Relaxed structures: Fm-3m PtIn2(111) on R-3m Ba2NF(0001)

3 cells of PtIn2(111) on 4 of Ba2NF(0001), with [11-2] along [1-210]; the film is strained by +1.7% and +1.7% in the plane and −1.8% along its normal. The learned potential PET-MAD placed the film on the substrate, for up to three pairs of terminations. DFT then relaxed up to 6 Å on each side of the interface, with the rest of the substrate held and the rest of the film rigid, and the same atoms of each slab alone.

The interface (32 Ba, 16 F, 24 In, 16 N and 12 Pt atoms), relaxed in r2SCAN+rVV10:
100
Lattice="-7.9535 0 0 3.9768 -6.888 0 0 0 53.76" pbc="T T F"
F -0.02 -4.599 6.901
F -2.008 -1.155 6.901
Ba 1.927 -5.778 8.163
Ba -0.062 -2.334 8.163
Ba -1.95 -5.724 8.256
Ba -3.938 -2.28 8.256
N -2.002 -3.446 9.647
N -3.991 -0.003 9.647
N 3.967 -6.882 9.879
N 1.979 -3.438 9.879
Ba 0.028 -4.571 11.221
Ba -1.96 -1.127 11.221
Ba -4.001 -4.602 11.262
Ba -5.99 -1.158 11.262
F -1.988 -5.74 13.123
F 1.988 -5.74 13.123
F -3.977 -2.296 13.123
F 0 -2.296 13.123
Ba -1.988 -3.444 14.906
Ba 1.988 -3.444 14.906
Ba -3.977 0 14.906
Ba 0 0 14.906
N -3.977 -4.592 16.408
N 0 -4.592 16.408
N -5.965 -1.148 16.408
N -1.988 -1.148 16.408
Ba -1.988 -5.74 17.91
Ba 1.988 -5.74 17.91
Ba -3.977 -2.296 17.91
Ba 0 -2.296 17.91
F -1.988 -3.444 19.693
F 1.988 -3.444 19.693
F -3.977 0 19.693
F 0 0 19.693
Ba -3.977 -4.592 21.475
Ba 0 -4.592 21.475
Ba -5.965 -1.148 21.475
Ba -1.988 -1.148 21.475
N -1.988 -5.74 22.977
N 1.988 -5.74 22.977
N -3.977 -2.296 22.977
N 0 -2.296 22.977
Ba -1.988 -3.444 24.48
Ba 1.988 -3.444 24.48
Ba -3.977 0 24.48
Ba 0 0 24.48
F -3.977 -4.592 26.262
F 0 -4.592 26.262
F -5.965 -1.148 26.262
F -1.988 -1.148 26.262
Ba -1.965 -5.764 28.063
Ba 2.001 -5.768 28.118
Ba -3.968 -2.301 28.055
Ba -0.021 -2.344 28.122
N -1.985 -3.434 29.442
N -3.981 -0.015 29.485
N 2.006 -3.492 29.699
N -0.01 -0.014 29.663
Ba -3.874 -4.568 31.061
Ba -6.067 -1.242 31.084
Ba 0.058 -4.705 31.181
Ba -2.038 -1.12 31.158
F -0.16 -2.43 32.432
F 2.199 -5.674 32.467
In -4.931 -0.429 34.403
In -0.936 -2.747 34.544
In 2.929 -5.103 34.551
Pt -3.638 -2.794 35.079
Pt 0.309 -5.059 35.322
Pt -7.606 -0.458 35.311
In -2.326 -5.063 36.066
In -6.246 -2.734 36.063
In -2.343 -0.501 36.088
In -3.63 -2.766 37.904
In 0.369 -5.064 38.034
In -7.598 -0.478 38.026
Pt -2.29 -5.03 38.797
Pt -6.25 -2.761 38.807
Pt -2.284 -0.476 38.824
In -4.93 -5.045 39.681
In -0.953 -2.749 39.681
In -4.93 -0.453 39.681
In -2.277 -5.045 41.559
In -6.254 -2.749 41.559
In -2.277 -0.453 41.559
Pt -4.928 -5.044 42.43
Pt -0.951 -2.748 42.43
Pt -4.928 -0.452 42.43
In 0.376 -5.043 43.288
In -3.601 -2.747 43.288
In -7.578 -0.451 43.288
In -4.923 -5.047 45.175
In -0.946 -2.751 45.175
In -4.923 -0.455 45.175
Pt 0.381 -5.049 46.028
Pt -3.596 -2.753 46.028
Pt -7.573 -0.457 46.028
In -2.271 -5.047 46.805
In -6.248 -2.751 46.805
In -2.271 -0.455 46.805

The strained slab of Fm-3m PtIn2(111) alone (24 In and 12 Pt atoms), relaxed in r2SCAN+rVV10:
36
Lattice="-7.9535 0 0 3.9768 -6.888 0 0 0 25.6" pbc="T T F"
In -4.957 -5.099 6.622
In -0.981 -2.803 6.622
In -4.957 -0.507 6.622
Pt 0.337 -5.113 7.418
Pt -3.64 -2.817 7.418
Pt -7.617 -0.521 7.418
In -2.31 -5.104 8.238
In -6.286 -2.808 8.238
In -2.309 -0.512 8.238
In 0.341 -5.105 10.152
In -3.636 -2.809 10.152
In -7.613 -0.513 10.152
Pt -2.302 -5.089 10.977
Pt -6.279 -2.793 10.977
Pt -2.302 -0.497 10.977
In -4.95 -5.084 11.854
In -0.974 -2.788 11.854
In -4.95 -0.492 11.854
In -2.298 -5.084 13.731
In -6.275 -2.788 13.731
In -2.298 -0.492 13.731
Pt -4.949 -5.083 14.602
Pt -0.972 -2.787 14.602
Pt -4.949 -0.491 14.602
In 0.355 -5.082 15.461
In -3.622 -2.786 15.461
In -7.599 -0.49 15.461
In -4.943 -5.086 17.348
In -0.967 -2.79 17.348
In -4.943 -0.494 17.348
Pt 0.36 -5.088 18.201
Pt -3.616 -2.792 18.201
Pt -7.593 -0.496 18.201
In -2.292 -5.086 18.977
In -6.269 -2.79 18.977
In -2.292 -0.494 18.977
